Relaxed structures from a DFT study of Co(CH2CHCH2)(CO)3 adsorbed on Co/Si-terminated CoSi2(110)

They can include metastable forms and reference structures, such as a clean host or a free molecule. Learned potentials proposed many of the starting structures, and made any amorphous part.

A slab (C6Co41H5O3Si80), relaxed in rev-vdW-DF2 with the first 72 atoms held:
135
Lattice="13.1029 0 0 -4.3676 12.3535 0 0 0 27.5" pbc="T T F"
Co 0 0 6
Co 6.551 0 6
Si 2.184 0.772 6
Si 8.735 0.772 6
Si 0 2.316 6
Si 6.551 2.316 6
Co 2.184 3.088 6
Co 8.735 3.088 6
Si 4.368 3.861 6
Si 10.919 3.861 6
Si 2.184 5.405 6
Si 8.735 5.405 6
Co -2.184 6.177 6
Co 4.368 6.177 6
Si 0 6.949 6
Si 6.551 6.949 6
Si -2.184 8.493 6
Si 4.368 8.493 6
Co 0 9.265 6
Co 6.552 9.265 6
Si 2.184 10.037 6
Si 8.735 10.037 6
Si 0 11.581 6
Si 6.551 11.581 6
Co 3.276 0 7.891
Co 9.827 0 7.891
Si 5.46 0.772 7.891
Si 12.011 0.772 7.891
Si 3.276 2.316 7.891
Si 9.827 2.316 7.891
Co -1.092 3.088 7.891
Co 5.459 3.088 7.891
Si 1.092 3.861 7.891
Si 7.643 3.861 7.891
Si -1.092 5.405 7.891
Si 5.46 5.405 7.891
Co 1.092 6.177 7.891
Co 7.643 6.177 7.891
Si 3.276 6.949 7.891
Si 9.827 6.949 7.891
Si 1.092 8.493 7.891
Si 7.643 8.493 7.891
Co -3.276 9.265 7.891
Co 3.276 9.265 7.891
Si -1.092 10.037 7.891
Si 5.46 10.037 7.891
Si -3.276 11.581 7.891
Si 3.276 11.581 7.891
Co 0 0 9.783
Co 6.551 0 9.783
Si 2.184 0.772 9.783
Si 8.735 0.772 9.783
Si 0 2.316 9.783
Si 6.551 2.316 9.783
Co 2.184 3.088 9.783
Co 8.735 3.088 9.783
Si 4.368 3.861 9.783
Si 10.919 3.861 9.783
Si 2.184 5.405 9.783
Si 8.735 5.405 9.783
Co -2.184 6.177 9.783
Co 4.368 6.177 9.783
Si 0 6.949 9.783
Si 6.551 6.949 9.783
Si -2.184 8.493 9.783
Si 4.368 8.493 9.783
Co 0 9.265 9.783
Co 6.552 9.265 9.783
Si 2.184 10.037 9.783
Si 8.735 10.037 9.783
Si 0 11.581 9.783
Si 6.551 11.581 9.783
Co 3.274 0.001 11.627
Co -1.09 3.09 11.646
Co 5.46 3.088 11.628
Co 7.645 6.175 11.627
Co -3.276 9.265 11.627
Co 9.831 0.005 11.679
Si 5.466 0.767 11.697
Si 12.035 0.77 11.704
Si 3.264 2.324 11.702
Si 9.818 2.337 11.702
Si 1.105 3.847 11.701
Si 7.654 3.853 11.705
Si -1.11 5.412 11.701
Si 5.451 5.41 11.699
Co 1.091 6.175 11.664
Si 3.288 6.933 11.697
Si 9.838 6.941 11.703
Si 1.073 8.499 11.698
Si 7.638 8.497 11.695
Co 3.275 9.264 11.676
Si -1.084 10.031 11.7
Si 5.473 10.027 11.691
Si -3.286 11.589 11.706
Si 3.262 11.591 11.692
Si 8.694 0.801 13.503
Si -0.009 2.33 13.543
Si 10.934 3.856 13.544
Si 2.196 5.391 13.528
Si -0.017 6.956 13.528
Si 4.407 8.461 13.509
Si 2.142 10.062 13.511
Si 6.593 11.552 13.501
Co 0.019 0.004 13.588
Co 6.541 0.009 13.573
Si 2.233 0.748 13.556
Si 6.514 2.347 13.561
Co 2.186 3.079 13.584
Co 8.734 3.106 13.585
Si 4.402 3.825 13.555
Si 8.697 5.441 13.556
Co 4.373 6.16 13.578
Co 10.91 6.176 13.583
Si 6.589 6.919 13.558
Si -2.229 8.514 13.557
Co -0.017 9.265 13.578
Co 6.566 9.257 13.571
Si 8.779 10.01 13.56
Si -0.04 11.607 13.558
H 4.422 10.854 15.614
O 12.701 0.077 16.643
H 6.356 9.71 16.714
C 4.476 10.784 16.702
O 9.042 2.579 16.753
C 11.59 0.012 16.952
C 9.394 1.512 17.019
H 2.816 12.134 17.041
C 5.576 10.161 17.332
C 3.588 11.524 17.516
Co 5.563 12.264 17.539
H 5.479 9.754 18.34
H 3.366 11.194 18.532
C 10.096 0.017 19.328
O 10.231 0.142 20.464

A slab (C6Co41H5O3Si80), relaxed in rev-vdW-DF2 with the first 72 atoms held:
135
Lattice="13.1029 0 0 -4.3676 12.3535 0 0 0 27.5" pbc="T T F"
Co 0 0 6
Co 6.551 0 6
Si 2.184 0.772 6
Si 8.735 0.772 6
Si 0 2.316 6
Si 6.551 2.316 6
Co 2.184 3.088 6
Co 8.735 3.088 6
Si 4.368 3.861 6
Si 10.919 3.861 6
Si 2.184 5.405 6
Si 8.735 5.405 6
Co -2.184 6.177 6
Co 4.368 6.177 6
Si 0 6.949 6
Si 6.551 6.949 6
Si -2.184 8.493 6
Si 4.368 8.493 6
Co 0 9.265 6
Co 6.552 9.265 6
Si 2.184 10.037 6
Si 8.735 10.037 6
Si 0 11.581 6
Si 6.551 11.581 6
Co 3.276 0 7.891
Co 9.827 0 7.891
Si 5.46 0.772 7.891
Si 12.011 0.772 7.891
Si 3.276 2.316 7.891
Si 9.827 2.316 7.891
Co -1.092 3.088 7.891
Co 5.459 3.088 7.891
Si 1.092 3.861 7.891
Si 7.643 3.861 7.891
Si -1.092 5.405 7.891
Si 5.46 5.405 7.891
Co 1.092 6.177 7.891
Co 7.643 6.177 7.891
Si 3.276 6.949 7.891
Si 9.827 6.949 7.891
Si 1.092 8.493 7.891
Si 7.643 8.493 7.891
Co -3.276 9.265 7.891
Co 3.276 9.265 7.891
Si -1.092 10.037 7.891
Si 5.46 10.037 7.891
Si -3.276 11.581 7.891
Si 3.276 11.581 7.891
Co 0 0 9.783
Co 6.551 0 9.783
Si 2.184 0.772 9.783
Si 8.735 0.772 9.783
Si 0 2.316 9.783
Si 6.551 2.316 9.783
Co 2.184 3.088 9.783
Co 8.735 3.088 9.783
Si 4.368 3.861 9.783
Si 10.919 3.861 9.783
Si 2.184 5.405 9.783
Si 8.735 5.405 9.783
Co -2.184 6.177 9.783
Co 4.368 6.177 9.783
Si 0 6.949 9.783
Si 6.551 6.949 9.783
Si -2.184 8.493 9.783
Si 4.368 8.493 9.783
Co 0 9.265 9.783
Co 6.552 9.265 9.783
Si 2.184 10.037 9.783
Si 8.735 10.037 9.783
Si 0 11.581 9.783
Si 6.551 11.581 9.783
Co 3.276 -0.001 11.628
Co 5.459 3.088 11.624
Co 7.643 6.179 11.618
Co 9.825 9.265 11.627
Si 5.47 0.765 11.701
Si 12.023 0.759 11.698
Si 3.268 2.321 11.698
Si 9.808 2.324 11.699
Co 12.008 3.088 11.674
Si 1.104 3.848 11.695
Si 7.652 3.857 11.7
Si -1.106 5.415 11.697
Si 5.452 5.412 11.704
Co 1.096 6.179 11.68
Si 3.3 6.942 11.704
Si 9.834 6.943 11.699
Si 1.082 8.51 11.698
Si 7.631 8.502 11.707
Co 3.279 9.265 11.653
Si -1.084 10.03 11.7
Si 5.476 10.024 11.706
Si -3.286 11.587 11.701
Si 3.259 11.589 11.7
Co 5.458 12.352 11.663
Si 8.72 0.783 13.53
Si 0.029 2.294 13.52
Si 10.884 3.883 13.518
Si 2.228 5.376 13.507
Si 6.608 6.918 13.547
Si -0.038 6.977 13.514
Si 4.363 8.494 13.534
Si 2.185 10.037 13.542
Si 6.561 11.574 13.53
Co 6.544 0.002 13.581
Si 2.218 0.742 13.553
Si 6.506 2.339 13.555
Co 2.194 3.079 13.575
Co 8.719 3.094 13.579
Si 4.407 3.831 13.552
Si 8.686 5.439 13.564
Co 4.391 6.178 13.592
Co 10.906 6.186 13.576
Si -2.221 8.525 13.559
Co -0.004 9.278 13.578
Co 6.556 9.259 13.593
Si 8.774 10.006 13.555
Si -0.035 11.61 13.551
Co -4.364 12.341 13.58
H 6.301 4.761 15.776
O 6.362 8.868 16.675
O 2.508 6.66 16.835
C 6.261 4.747 16.867
H 4.313 3.805 16.962
C 5.933 7.855 17.029
H 8.016 5.992 17.124
C 3.625 6.529 17.099
C 5.133 4.232 17.544
C 7.21 5.461 17.634
Co 5.29 6.335 17.652
H 5.221 3.869 18.569
H 7.421 5.165 18.663
C 5.159 6.534 19.434
O 5.053 6.723 20.565

A slab (C6Co41H5O3Si80), relaxed in rev-vdW-DF2 with the first 72 atoms held:
135
Lattice="13.1029 0 0 -4.3676 12.3535 0 0 0 27.5" pbc="T T F"
Co 0 0 6
Co 6.551 0 6
Si 2.184 0.772 6
Si 8.735 0.772 6
Si 0 2.316 6
Si 6.551 2.316 6
Co 2.184 3.088 6
Co 8.735 3.088 6
Si 4.368 3.861 6
Si 10.919 3.861 6
Si 2.184 5.405 6
Si 8.735 5.405 6
Co -2.184 6.177 6
Co 4.368 6.177 6
Si 0 6.949 6
Si 6.551 6.949 6
Si -2.184 8.493 6
Si 4.368 8.493 6
Co 0 9.265 6
Co 6.552 9.265 6
Si 2.184 10.037 6
Si 8.735 10.037 6
Si 0 11.581 6
Si 6.551 11.581 6
Co 3.276 0 7.891
Co 9.827 0 7.891
Si 5.46 0.772 7.891
Si 12.011 0.772 7.891
Si 3.276 2.316 7.891
Si 9.827 2.316 7.891
Co -1.092 3.088 7.891
Co 5.459 3.088 7.891
Si 1.092 3.861 7.891
Si 7.643 3.861 7.891
Si -1.092 5.405 7.891
Si 5.46 5.405 7.891
Co 1.092 6.177 7.891
Co 7.643 6.177 7.891
Si 3.276 6.949 7.891
Si 9.827 6.949 7.891
Si 1.092 8.493 7.891
Si 7.643 8.493 7.891
Co -3.276 9.265 7.891
Co 3.276 9.265 7.891
Si -1.092 10.037 7.891
Si 5.46 10.037 7.891
Si -3.276 11.581 7.891
Si 3.276 11.581 7.891
Co 0 0 9.783
Co 6.551 0 9.783
Si 2.184 0.772 9.783
Si 8.735 0.772 9.783
Si 0 2.316 9.783
Si 6.551 2.316 9.783
Co 2.184 3.088 9.783
Co 8.735 3.088 9.783
Si 4.368 3.861 9.783
Si 10.919 3.861 9.783
Si 2.184 5.405 9.783
Si 8.735 5.405 9.783
Co -2.184 6.177 9.783
Co 4.368 6.177 9.783
Si 0 6.949 9.783
Si 6.551 6.949 9.783
Si -2.184 8.493 9.783
Si 4.368 8.493 9.783
Co 0 9.265 9.783
Co 6.552 9.265 9.783
Si 2.184 10.037 9.783
Si 8.735 10.037 9.783
Si 0 11.581 9.783
Si 6.551 11.581 9.783
Co 9.825 0.001 11.627
Co -1.092 3.088 11.627
Co 5.461 3.091 11.646
Co 1.093 6.175 11.627
Co 3.276 9.265 11.627
Co 3.279 0.005 11.68
Si 5.484 0.77 11.703
Si 12.017 0.767 11.696
Si 3.266 2.338 11.703
Si 9.816 2.324 11.703
Si 7.657 3.846 11.701
Si 1.103 3.853 11.705
Si -1.1 5.41 11.7
Si 5.442 5.412 11.701
Co 7.642 6.175 11.664
Si 3.286 6.941 11.703
Si 9.839 6.933 11.697
Si 1.086 8.497 11.695
Si 7.625 8.499 11.698
Co 9.826 9.264 11.677
Si -1.079 10.027 11.691
Si 5.467 10.031 11.7
Si -3.289 11.591 11.692
Si 3.265 11.589 11.705
Si 2.141 0.802 13.502
Si 6.543 2.33 13.543
Si 4.383 3.856 13.544
Si 8.747 5.391 13.528
Si 6.534 6.955 13.528
Si -2.144 8.46 13.509
Si 8.691 10.063 13.51
Si 0.043 11.551 13.501
Co 6.571 0.005 13.587
Co 13.091 0.01 13.572
Si 8.785 0.748 13.556
Si -0.039 2.348 13.561
Co 2.182 3.107 13.586
Co 8.738 3.079 13.584
Si 10.953 3.824 13.556
Si 2.144 5.442 13.556
Co -2.178 6.16 13.578
Co 4.358 6.176 13.584
Si 0.038 6.919 13.558
Si 4.322 8.514 13.556
Co 0.014 9.257 13.571
Co 6.534 9.265 13.578
Si 2.227 10.011 13.561
Si 6.511 11.607 13.558
H -2.132 10.853 15.599
O 6.09 0.103 16.675
O 2.442 2.625 16.717
C -2.124 10.812 16.691
H -0.25 9.734 16.807
H -3.79 12.177 16.923
C 4.974 0.045 16.968
C 2.785 1.557 16.993
C -1.052 10.204 17.381
C -3.041 11.577 17.446
Co -1.063 12.311 17.531
H -1.192 9.822 18.393
H -3.305 11.278 18.462
C 3.427 0.087 19.321
O 3.539 0.224 20.459

A slab (C6Co41H5O3Si80), relaxed in rev-vdW-DF2 with the first 72 atoms held:
135
Lattice="13.1029 0 0 -4.3676 12.3535 0 0 0 27.5" pbc="T T F"
Co 0 0 6
Co 6.551 0 6
Si 2.184 0.772 6
Si 8.735 0.772 6
Si 0 2.316 6
Si 6.551 2.316 6
Co 2.184 3.088 6
Co 8.735 3.088 6
Si 4.368 3.861 6
Si 10.919 3.861 6
Si 2.184 5.405 6
Si 8.735 5.405 6
Co -2.184 6.177 6
Co 4.368 6.177 6
Si 0 6.949 6
Si 6.551 6.949 6
Si -2.184 8.493 6
Si 4.368 8.493 6
Co 0 9.265 6
Co 6.552 9.265 6
Si 2.184 10.037 6
Si 8.735 10.037 6
Si 0 11.581 6
Si 6.551 11.581 6
Co 3.276 0 7.891
Co 9.827 0 7.891
Si 5.46 0.772 7.891
Si 12.011 0.772 7.891
Si 3.276 2.316 7.891
Si 9.827 2.316 7.891
Co -1.092 3.088 7.891
Co 5.459 3.088 7.891
Si 1.092 3.861 7.891
Si 7.643 3.861 7.891
Si -1.092 5.405 7.891
Si 5.46 5.405 7.891
Co 1.092 6.177 7.891
Co 7.643 6.177 7.891
Si 3.276 6.949 7.891
Si 9.827 6.949 7.891
Si 1.092 8.493 7.891
Si 7.643 8.493 7.891
Co -3.276 9.265 7.891
Co 3.276 9.265 7.891
Si -1.092 10.037 7.891
Si 5.46 10.037 7.891
Si -3.276 11.581 7.891
Si 3.276 11.581 7.891
Co 0 0 9.783
Co 6.551 0 9.783
Si 2.184 0.772 9.783
Si 8.735 0.772 9.783
Si 0 2.316 9.783
Si 6.551 2.316 9.783
Co 2.184 3.088 9.783
Co 8.735 3.088 9.783
Si 4.368 3.861 9.783
Si 10.919 3.861 9.783
Si 2.184 5.405 9.783
Si 8.735 5.405 9.783
Co -2.184 6.177 9.783
Co 4.368 6.177 9.783
Si 0 6.949 9.783
Si 6.551 6.949 9.783
Si -2.184 8.493 9.783
Si 4.368 8.493 9.783
Co 0 9.265 9.783
Co 6.552 9.265 9.783
Si 2.184 10.037 9.783
Si 8.735 10.037 9.783
Si 0 11.581 9.783
Si 6.551 11.581 9.783
Co 9.827 0.002 11.618
Co 12.009 3.089 11.627
Co 1.092 6.176 11.628
Co 3.276 9.265 11.624
Co 3.279 0.002 11.68
Si 5.483 0.766 11.704
Si 12.017 0.766 11.699
Si 3.266 2.333 11.698
Si 9.814 2.325 11.707
Co 5.462 3.089 11.652
Si 7.66 3.847 11.706
Si 1.1 3.853 11.7
Si -1.102 5.41 11.701
Si 5.443 5.413 11.7
Co 7.642 6.176 11.663
Si 3.286 6.942 11.701
Si 9.839 6.935 11.698
Si 1.084 8.497 11.697
Si 7.624 8.501 11.699
Co 9.824 9.265 11.674
Si -1.08 10.025 11.695
Si 5.468 10.034 11.7
Si -3.291 11.592 11.697
Si 3.268 11.589 11.704
Si 8.792 0.741 13.548
Si 2.144 0.8 13.513
Si 6.546 2.318 13.533
Si 4.368 3.86 13.542
Si 8.744 5.397 13.53
Si 6.536 6.96 13.53
Si -2.156 8.47 13.52
Si 2.222 10.008 13.55
Si 8.699 10.06 13.517
Si 0.044 11.552 13.506
Co 6.574 0.002 13.592
Co 13.089 0.009 13.576
Si -0.038 2.348 13.559
Co 2.179 3.101 13.578
Co 8.739 3.082 13.593
Si 10.958 3.829 13.556
Si 2.149 5.434 13.551
Co -2.18 6.164 13.58
Co 4.36 6.179 13.581
Si 0.034 6.918 13.553
Si 4.322 8.516 13.555
Co 0.01 9.255 13.575
Co 6.534 9.27 13.579
Si 6.5 11.615 13.567
H 4.002 10.941 15.793
O 8.495 2.699 16.675
O 4.598 0.559 16.808
C 3.952 10.934 16.884
C 8.043 1.695 17.028
H 1.989 10.024 16.969
C 5.71 0.408 17.081
H 5.724 12.154 17.146
Co 7.368 0.19 17.65
C 2.811 10.442 17.554
C 4.906 11.639 17.653
H 2.886 10.084 18.582
H 5.104 11.347 18.686
C 7.223 0.402 19.43
O 7.11 0.602 20.558
